Relaxed surfaces of Zr4Pt2O (Fd-3m)

Miller indices refer to the conventional cell with roughly a = 12.5 Å. A slab's termination, or an adsorbate's site, needn't be the most stable one. Unless it was free, the lattice is the bulk crystal's, which may come from another functional.

A (111) slab (8 O, 16 Pt and 32 Zr atoms), relaxed in r2SCAN with the first 18 atoms held:
56
Lattice="8.8599 0 0 -4.4299 7.6729 0 0 0 29.4681" pbc="T T F"
Pt -2.215 4.431 13.136
Pt -3.915 7.376 13.136
Pt -0.515 7.376 13.136
Zr -0.569 2.229 13.365
Zr 4.999 2.229 13.365
Zr 2.215 7.051 13.365
Pt 2.215 3.836 13.556
Zr 2.215 1.279 14.734
O 6.645 1.279 14.734
Zr 0 5.115 14.734
Zr 4.43 5.115 14.734
Pt -2.215 6.394 15.912
Zr 4.999 0.329 16.103
Zr 8.291 0.329 16.103
Zr 6.645 3.179 16.103
Pt 0.515 2.855 16.332
Pt 3.915 2.855 16.332
Pt 2.215 5.8 16.332
Zr -2.215 3.857 7.612
Zr -4.412 7.663 7.612
Zr -0.018 7.663 7.612
Pt 6.645 1.279 8.348
Pt 2.215 0.726 8.978
Zr 0.579 2.892 8.968
Zr 3.851 2.892 8.968
Pt -0.479 5.392 8.978
Pt 4.909 5.392 8.978
Zr 2.215 5.725 8.968
Zr 5.018 0.34 10.654
Zr 8.272 0.34 10.654
Zr 6.645 3.157 10.654
Zr -2.215 6.394 11.03
O 0.002 2.559 11.122
O 4.428 2.559 11.122
O 2.215 6.392 11.122
Zr 2.215 1.911 11.6
Zr 0.547 4.799 11.6
Zr 3.882 4.799 11.6
Zr 2.215 0.594 17.903
Zr -0.593 5.458 17.903
Zr 5.023 5.458 17.903
Zr 2.215 3.836 18.229
O 4.449 0.011 18.375
O 8.841 0.011 18.375
O 6.645 3.815 18.375
Zr -0.556 2.237 18.848
Zr 4.986 2.237 18.848
Zr 2.215 7.036 18.848
Pt 2.215 1.949 20.133
Pt 0.58 4.78 20.133
Pt 3.85 4.78 20.133
Zr -2.215 4.523 20.537
Zr -3.835 7.33 20.537
Zr -0.595 7.33 20.537
Pt 6.645 1.279 20.693
O -2.215 6.394 21.503

A (331) slab (16 O, 32 Pt and 64 Zr atoms), relaxed in r2SCAN with the first 46 atoms held:
112
Lattice="8.8599 0 0 4.4299 19.3096 0 0 0 26.6727" pbc="T T F"
Zr 2.215 9.422 11.442
Pt 4.945 9.809 11.351
Pt 8.345 9.809 11.351
Zr 4.999 2.163 11.463
Zr 8.291 2.163 11.463
Zr 4.999 15.114 11.792
Zr 8.291 15.114 11.792
Zr 4.43 7.114 11.986
Zr 8.86 7.114 11.986
O 6.645 16.769 11.986
Zr 11.075 16.769 11.986
Zr 4.999 18.424 12.181
Zr 8.291 18.424 12.181
Zr 6.645 4.806 12.53
Zr 3.861 12.065 12.51
Zr 9.429 12.065 12.51
Pt 3.915 4.419 12.622
Pt 9.374 4.419 12.622
Pt 11.075 14.192 13.122
Zr 2.215 1.757 13.249
Pt 6.645 13.484 13.289
O 4.43 1.016 13.424
O 8.86 1.016 13.424
Zr 6.645 10.671 13.424
O 11.075 10.671 13.424
Zr 6.645 0.275 13.598
Pt 6.645 7.858 13.558
Pt 2.215 7.15 13.725
Pt 3.915 16.923 14.226
Pt 9.374 16.923 14.226
Zr 3.861 9.277 14.337
Zr 9.429 9.277 14.337
Zr 6.645 16.536 14.317
Zr 4.999 2.918 14.666
Zr 8.291 2.918 14.666
Zr 2.215 4.573 14.861
O 6.645 4.573 14.861
Zr 4.43 14.228 14.861
Zr 8.86 14.228 14.861
Zr 4.999 6.228 15.056
Zr 8.291 6.228 15.056
Zr 11.075 11.92 15.405
Zr 4.999 19.179 15.385
Zr 8.291 19.179 15.385
Pt 4.945 11.533 15.496
Pt 8.345 11.533 15.496
Zr 6.645 6.775 7.794
O 4.42 6.29 7.91
O 8.87 6.29 7.91
Zr 2.215 5.512 7.993
Pt 11.075 13.163 7.971
Pt 6.645 12.301 8.154
Zr 6.645 2.478 8.609
Zr 4.933 14.353 8.633
Zr 8.357 14.353 8.633
Pt 4.025 2.643 8.804
Pt 9.265 2.643 8.804
Zr 3.851 8.105 8.895
Zr 9.439 8.105 8.895
Zr 6.645 9.682 8.948
O 11.075 9.728 9.13
Zr 8.9 19.257 9.128
Zr 13.25 19.257 9.128
Zr 3.816 11.337 9.297
Zr 9.474 11.337 9.297
Zr 5.001 5.008 9.62
Zr 8.288 5.008 9.62
Zr 6.645 16.892 9.696
Pt 3.949 16.601 9.818
Pt 9.341 16.601 9.818
Pt 2.215 6.448 10.436
Pt 6.645 7.341 10.393
Zr 11.075 13.977 10.393
Pt 2.215 0.688 10.547
Zr 2.215 3.605 10.556
O 6.645 3.605 10.597
O 4.443 13.217 10.559
O 8.847 13.217 10.559
Zr 6.645 12.485 10.741
Pt 6.645 0.015 10.766
Pt 2.215 1.998 16.063
Zr 6.645 8.885 16.084
O 6.645 17.767 16.229
Pt 6.645 1.342 16.297
O 4.424 8.136 16.285
O 8.866 8.136 16.285
Zr 11.075 17.559 16.292
Zr 2.215 7.422 16.443
Pt 11.075 14.837 16.624
Pt 6.645 14.213 16.795
Pt 3.93 4.69 17.074
Pt 9.36 4.69 17.074
Zr 6.645 4.448 17.204
Zr 5.047 16.366 17.162
Zr 8.242 16.366 17.162
Zr 3.82 10.023 17.604
Zr 9.469 10.023 17.604
Zr 4.365 2.081 17.696
Zr 8.924 2.081 17.696
O 11.075 11.64 17.766
Zr 6.645 11.72 17.795
Zr 3.891 13.168 17.808
Zr 9.399 13.168 17.808
Pt 9.274 18.754 17.955
Pt 12.876 18.754 17.955
Zr 5.016 7.021 18.203
Zr 8.274 7.021 18.203
Zr 6.645 18.879 18.266
Pt 6.645 9.267 18.653
O 6.645 5.895 18.767
Pt 2.215 7.878 18.947
Zr 2.215 5.274 18.978

A (221) slab (20 O, 40 Pt and 80 Zr atoms), relaxed in r2SCAN with the first 48 atoms held:
140
Lattice="8.8599 0 0 0 26.5796 0 0 0 25.3348" pbc="T T F"
Zr 2.215 19.955 10.901
Pt 2.215 14.543 11.011
Pt 6.645 13.857 11.254
Zr 6.645 5.148 11.438
Pt 0.515 4.773 11.57
Pt 3.915 4.773 11.57
O 2.215 11.075 11.691
Zr 6.645 11.075 11.691
Zr 0.569 22.698 11.677
Zr 3.861 22.698 11.677
O 2.215 24.365 11.691
Zr 6.645 24.365 11.691
Zr 0.569 26.031 11.706
Zr 3.861 26.031 11.706
Pt 0.515 17.377 11.813
Pt 3.915 17.377 11.813
Zr 6.645 17.002 11.945
Pt 6.645 8.293 12.129
Pt 2.215 7.607 12.372
Zr 2.215 2.194 12.482
O 0 1.477 12.735
O 4.43 1.477 12.735
Zr 0 14.766 12.735
Zr 4.43 14.766 12.735
Zr 4.999 19.745 12.721
Zr 8.291 19.745 12.721
Zr 0.569 9.788 12.75
Zr 3.861 9.788 12.75
Zr 6.645 0.759 12.989
Pt 6.645 21.926 13.099
Pt 2.215 21.24 13.342
Zr 2.215 12.531 13.526
Pt 4.945 12.156 13.658
Pt 8.345 12.156 13.658
Zr 4.999 3.502 13.765
Zr 8.291 3.502 13.765
Zr 2.215 5.168 13.78
O 6.645 5.168 13.78
Zr 4.999 6.835 13.794
Zr 8.291 6.835 13.794
Zr 2.215 18.458 13.78
O 6.645 18.458 13.78
Pt 4.945 24.76 13.901
Pt 8.345 24.76 13.901
Zr 2.215 24.385 14.033
Pt 2.215 15.676 14.217
Pt 6.645 14.99 14.46
Zr 6.645 9.577 14.57
Zr 6.645 9.99 7.285
O 2.215 9.737 7.54
Zr 0.443 8.257 7.61
Zr 3.987 8.257 7.61
Zr 0.605 11.365 7.724
Zr 3.825 11.365 7.724
Zr 6.645 23.18 7.678
Zr 6.645 2.445 7.766
Pt 6.645 20.599 7.974
O 2.215 22.606 7.954
Pt 0.411 2.596 8.071
Pt 4.019 2.596 8.071
Zr 2.215 13.955 8.448
Pt 2.215 19.254 8.415
Zr 5.112 5.077 8.553
Zr 8.177 5.077 8.553
O 4.436 13.343 8.562
O 8.854 13.343 8.562
Zr 0.581 21.549 8.63
Zr 3.849 21.549 8.63
Zr 4.482 26.557 8.618
Zr 8.808 26.557 8.618
Pt 6.645 7.506 8.719
Zr 6.645 12.706 8.69
Pt 2.215 6.711 8.844
Zr 2.215 24.222 9.337
Zr 2.215 4.046 9.545
Zr 5.047 15.307 9.497
Zr 8.242 15.307 9.497
Zr 2.215 16.883 9.507
Pt 4.932 24.015 9.488
Pt 8.358 24.015 9.488
O 6.645 16.997 9.56
Zr 5.033 18.576 9.558
Zr 8.256 18.576 9.558
O 6.645 3.754 9.668
Pt 5.167 9.952 9.696
Pt 8.123 9.952 9.696
Pt 2.215 0.887 9.92
Zr 2.215 9.689 9.885
Pt 6.645 0.229 10.223
Zr 6.645 21.313 10.411
Zr 4.967 2.42 10.639
Zr 8.322 2.42 10.639
Zr 0.047 7.374 10.571
Zr 4.383 7.374 10.571
O 4.449 20.644 10.648
O 8.841 20.644 10.648
Zr 0.538 12.347 10.668
Zr 3.892 12.347 10.668
Zr 0.53 0.545 14.846
Zr 3.9 0.545 14.846
O 4.448 8.865 14.817
O 8.842 8.865 14.817
Zr 4.976 17.19 14.894
Zr 8.314 17.19 14.894
Zr 4.731 22.281 14.96
Zr 8.559 22.281 14.96
Zr 2.215 8.126 15.067
Pt 2.215 2.738 15.255
Pt 0.503 19.678 15.425
Pt 3.927 19.678 15.425
Pt 6.645 2.058 15.57
Zr 6.645 19.812 15.655
O 2.215 25.794 15.827
Pt 0.487 5.612 15.924
Pt 3.943 5.612 15.924
Zr 0.609 10.902 15.866
Zr 3.821 10.902 15.866
O 2.215 12.527 15.857
Zr 0.584 14.171 15.917
Zr 3.846 14.171 15.917
Zr 6.645 25.45 15.882
Zr 6.645 12.618 15.981
Zr 6.645 5.309 16.068
Pt 2.215 22.439 16.098
Zr 2.215 16.825 16.561
O 0.02 16.101 16.731
O 4.41 16.101 16.731
Zr 4.938 7.968 16.848
Zr 8.351 7.968 16.848
Pt 6.645 22.891 16.782
Zr 0.036 3.032 16.853
Zr 4.393 3.032 16.853
Zr 6.645 15.63 16.943
Zr 0.642 24.494 16.992
Zr 3.788 24.494 16.992
Pt 6.645 10.106 17.088
Pt 4.861 0.379 17.39
Pt 8.429 0.379 17.39
Pt 2.215 9.239 17.372
Zr 2.215 0.523 17.69

A (511) slab (20 O, 40 Pt and 80 Zr atoms), relaxed in r2SCAN with the first 44 atoms held:
140
Lattice="8.8599 0 0 -4.4299 23.0186 0 0 0 27.0567" pbc="T T F"
Pt -0.515 5.214 11.37
Pt 4.945 5.214 11.37
Zr 2.215 18.963 11.59
Zr 0.569 11.388 11.866
Zr 3.861 11.388 11.866
Pt -2.215 16.03 11.93
O 2.215 7.247 12.323
Zr 6.645 7.247 12.323
O 0 18.756 12.323
O 4.43 18.756 12.323
Pt 2.215 21.481 12.715
Zr 0.569 3.105 12.779
Zr 3.861 3.105 12.779
Zr -2.215 18.549 13.055
Pt -0.515 9.279 13.276
Pt 4.945 9.279 13.276
Zr 2.215 13.848 13.399
Zr 0.569 16.746 13.382
Zr 3.861 16.746 13.382
Pt -2.215 21.283 13.416
Zr 0 0 13.528
Zr 4.43 0 13.528
Zr -2.215 11.509 13.528
O 2.215 11.509 13.528
Pt 6.645 1.735 13.641
Zr 0.569 6.273 13.675
Zr 3.861 6.273 13.675
Zr 2.215 9.171 13.658
Pt -0.515 13.74 13.781
Pt 4.945 13.74 13.781
Zr 6.645 4.47 14.002
Pt 2.215 1.537 14.341
Zr 0.569 19.913 14.278
Zr 3.861 19.913 14.278
O 0 4.263 14.734
O 4.43 4.263 14.734
Zr -2.215 15.772 14.734
O 2.215 15.772 14.734
Pt 6.645 6.988 15.127
Zr 0.569 11.631 15.19
Zr 3.861 11.631 15.19
Zr 2.215 4.056 15.466
Pt -0.515 17.804 15.687
Pt 4.945 17.804 15.687
O -0.068 1.332 7.794
Zr 4.545 9.178 8.146
Zr 6.755 1.411 8.195
Zr -0.156 9.15 8.154
Pt 2.152 4.809 8.374
Pt 6.426 3.943 8.584
Zr 2.225 17.463 8.575
Zr -3.763 22.603 8.574
Zr -0.575 22.564 8.62
Zr -0.371 5.902 8.817
Zr 4.662 5.988 8.764
Pt 2.188 7.766 8.754
Zr -0.456 12.506 8.781
Zr 4.868 12.492 8.789
Pt 0.577 15.219 8.83
Pt 3.855 15.211 8.83
Zr -2.218 15.334 8.77
Zr -2.196 19.7 8.789
O -2.211 17.496 8.939
Pt 0.663 19.702 9.139
Pt 3.8 19.721 9.134
Zr 0.605 2.737 9.226
Pt 6.618 7.787 9.242
Zr 3.853 2.846 9.401
Zr 2.201 10.67 9.474
Zr 2.225 21.837 9.834
O -0.005 10.212 10.007
O 4.41 10.228 10.006
O -2.213 21.667 9.997
Pt 2.219 13.211 10.118
Zr -0.51 17.548 10.322
Zr 4.943 17.551 10.321
Zr 6.64 10.067 10.608
Pt -2.21 12.715 10.837
Pt 4.89 0.744 10.864
Zr 2.208 5.288 10.944
Pt 8.363 0.734 10.959
Zr 6.675 2.969 11.032
Zr 0.566 8.204 11.001
Zr 3.847 8.216 11.006
O 2.213 2.949 11.134
Pt 2.221 16.261 11.113
Zr 2.183 0.65 11.216
Zr -0.079 14.457 11.204
Zr 4.516 14.454 11.206
Zr -0.575 20.744 11.299
Zr -3.855 20.75 11.295
Zr 5.012 2.277 15.764
Zr 8.279 2.281 15.759
Zr 2.182 22.376 15.838
Pt 2.218 6.729 15.887
Zr -0.094 8.557 15.9
Zr 4.529 8.558 15.899
O 2.214 20.074 15.926
Pt 6.649 10.342 15.964
Zr -2.184 20.035 16.038
Zr 0.571 14.803 16.086
Zr 3.84 14.794 16.081
Zr 2.206 17.725 16.124
Pt -0.5 22.28 16.096
Pt -3.965 22.274 16.193
Zr -2.221 12.946 16.458
Zr -0.532 5.472 16.739
Zr 4.964 5.471 16.746
Pt 2.216 10.004 16.699
O 6.65 1.36 17.065
O 0.007 12.761 17.117
O 4.401 12.751 17.115
Zr 2.233 1.19 17.219
Zr 3.851 20.188 17.653
Zr 2.203 12.463 17.788
Pt -2.238 15.287 17.752
Zr 0.609 20.305 17.831
Pt 0.624 3.292 17.933
Pt 3.835 3.279 17.937
O 6.647 5.543 18.115
Zr -0.363 17.158 18.24
Zr 6.666 3.341 18.292
Pt 0.697 7.78 18.273
Pt 3.732 7.787 18.273
Zr 6.644 7.822 18.346
Zr -0.617 10.726 18.316
Zr 5.032 10.726 18.314
Pt 2.19 15.251 18.316
Zr 4.647 17.061 18.29
Zr 8.293 0.46 18.433
Zr 5.107 0.43 18.487
Zr 2.22 5.51 18.478
Pt -2.444 19.103 18.506
Pt 2.148 18.242 18.696
Zr -0.25 13.934 18.943
Zr -2.102 21.633 18.855
Zr 4.656 13.902 18.953
O 6.641 9.765 19.182
O -0.066 21.705 19.267
Zr 2.21 9.711 19.37
